Relaxed crystal structures

Sc2MoO6 (P-31m), relaxed in r2SCAN:
{"group": "P-31m", "cell": {"a": 5.389, "c": 4.774}, "sites": [["Sc", "2c", "1/3", "2/3", 0], ["Mo", "1a", 0, 0, 0], ["O", "6k", 0.3084, 0, 0.2044]]}

Sc2MoO6 (P212121), relaxed in r2SCAN:
{"group": "P2_12_12_1", "cell": {"a": 8.731, "b": 10.11, "c": 4.768}, "sites": [["Mo", "4a", 0.9913, 0.1232, -0.0022], ["Sc", "4a", 0.3493, 0.1011, 0.0027], ["Sc", "4a", 0.6784, 0.1516, 0.5054], ["O", "4a", 0.1636, 0.1896, 0.23], ["O", "4a", 0.8515, 0.2129, 0.2272], ["O", "4a", 0.9869, 0.9639, 0.2131], ["O", "4a", 0.1581, 0.0517, 0.7758], ["O", "4a", 1.0052, 0.281, 0.7759], ["O", "4a", 0.8414, 0.045, 0.7755]]}

Sc2MoO6 (C2/c), no spin, relaxed in r2SCAN:
{"group": "C2/c", "cell": {"a": 15.8, "b": 10.508, "c": 5.072, "beta": 108.25}, "sites": [["Sc", "4e", 0, 0.1018, 0.25], ["Sc", "4e", 0, 0.6451, 0.25], ["Sc", "8f", 0.16, 0.8832, 0.4503], ["Mo", "8f", 0.1581, 0.3667, 0.3844], ["O", "8f", 0.0793, 0.4734, 0.1659], ["O", "8f", 0.2444, 0.4534, 0.6329], ["O", "8f", 0.1071, 0.28, 0.5989], ["O", "8f", 0.2273, 0.2929, 0.206], ["O", "8f", 0.0658, 0.2284, 0.0543], ["O", "8f", 0.0895, 0.9766, 0.1017]]}

Sc2MoO6 (P21/c), relaxed in r2SCAN:
{"group": "P2_1/c", "cell": {"a": 4.967, "b": 5.123, "c": 16.693, "beta": 92.06}, "sites": [["Sc", "4e", 0.3568, 0.9119, 0.0857], ["Mo", "4e", 0.2044, 0.9044, 0.3872], ["Sc", "4e", 0.2888, 0.1865, 0.7367], ["O", "4e", 0.0804, 0.1756, 0.1184], ["O", "4e", 0.0661, 0.1728, 0.4349], ["O", "4e", 0.0797, 0.5033, 0.7799], ["O", "4e", 0.4715, 0.5833, 0.1494], ["O", "4e", 0.3992, 0.7153, 0.4671], ["O", "4e", 0.4285, 0.9174, 0.8185]]}

Sc2MoO6 (I-42m), no spin, relaxed in r2SCAN:
{"group": "I-42m", "cell": {"a": 3.869, "c": 14.576}, "sites": [["Mo", "2a", 0, 0, 0], ["Sc", "4e", 0, 0, 0.3112], ["O", "4d", 0, 0.5, 0.25], ["O", "8i", 0.253, 0.253, 0.0752]]}

Sc2MoO6 (Pc), relaxed in r2SCAN:
{"group": "Pc", "cell": {"a": 7.64, "b": 5.188, "c": 5.25, "beta": 103.33}, "sites": [["Sc", "2a", 0, 0.2221, 0], ["Sc", "2a", 0.2616, 0.2777, 0.5893], ["Mo", "2a", 0.6263, 0.2678, 0.2641], ["O", "2a", 0.102, 0.4958, 0.2824], ["O", "2a", 0.1584, 0.0019, 0.7957], ["O", "2a", 0.429, 0.3752, 0.0217], ["O", "2a", 0.5223, 0.1221, 0.4981], ["O", "2a", 0.7385, 0.4547, 0.9249], ["O", "2a", 0.8208, 0.0755, 0.2542]]}

Sc2MoO6 (P21/c), relaxed in r2SCAN:
{"group": "P2_1/c", "cell": {"a": 15.273, "b": 5.183, "c": 5.254, "beta": 103.47}, "sites": [["Sc", "4e", 0.0654, 0.0266, 0.3008], ["Sc", "4e", 0.4347, 0.9706, 0.7114], ["Mo", "4e", 0.2481, 0.0175, 0.9765], ["O", "4e", 0.0128, 0.7443, 0.5099], ["O", "4e", 0.1491, 0.1241, 0.7347], ["O", "4e", 0.1963, 0.8715, 0.2107], ["O", "4e", 0.3034, 0.2037, 0.6365], ["O", "4e", 0.3461, 0.8262, 0.9683], ["O", "4e", 0.484, 0.2536, 0.9947]]}

Sc2MoO6 (C2/c), relaxed in r2SCAN:
{"group": "C2/c", "cell": {"a": 15.31, "b": 5.319, "c": 5.26, "beta": 102.35}, "sites": [["Sc", "8f", 0.1878, 0.2266, 0.2088], ["Mo", "4e", 0, 0.6903, 0.25], ["O", "8f", 0.0641, 0.3913, 0.1007], ["O", "8f", 0.089, 0.1093, 0.7217], ["O", "8f", 0.2407, 0.4974, 0.4891]]}

Sc2MoO6 (Pbcn), no spin, relaxed in r2SCAN:
{"group": "Pbcn", "cell": {"a": 4.73, "b": 17.056, "c": 5.127}, "sites": [["Sc", "4c", 0, 0.0579, 0.25], ["Mo", "4c", 0, 0.387, 0.25], ["Sc", "4c", 0, 0.7249, 0.25], ["O", "8d", 0.281, 0.1265, 0.442], ["O", "8d", 0.2562, 0.4583, 0.3973], ["O", "8d", 0.2795, 0.8013, 0.4132]]}

Sc2MoO6 (Pbcn), relaxed in r2SCAN:
{"group": "Pbcn", "cell": {"a": 14.964, "b": 5.32, "c": 5.256}, "sites": [["Sc", "8d", 0.1878, 0.227, 0.0924], ["Mo", "4c", 0, 0.6905, 0.25], ["O", "8d", 0.064, 0.391, 0.061], ["O", "8d", 0.0888, 0.1095, 0.6648], ["O", "8d", 0.2408, 0.5003, 0.3456]]}

Sc2MoO6 (Pbca), relaxed in r2SCAN:
{"group": "Pbca", "cell": {"a": 5.294, "b": 15.285, "c": 10.029}, "sites": [["Sc", "8c", 0.0366, 0.2274, 0.1522], ["Sc", "8c", 0.0935, 0.0589, 0.3525], ["Mo", "8c", 0.1118, 0.121, 0.8878], ["O", "8c", 0.0893, 0.0233, 0.7802], ["O", "8c", 0.1057, 0.6035, 0.4815], ["O", "8c", 0.1103, 0.5699, 0.9632], ["O", "8c", 0.1677, 0.6802, 0.7279], ["O", "8c", 0.1901, 0.6427, 0.2263], ["O", "8c", 0.1981, 0.2327, 0.9566]]}
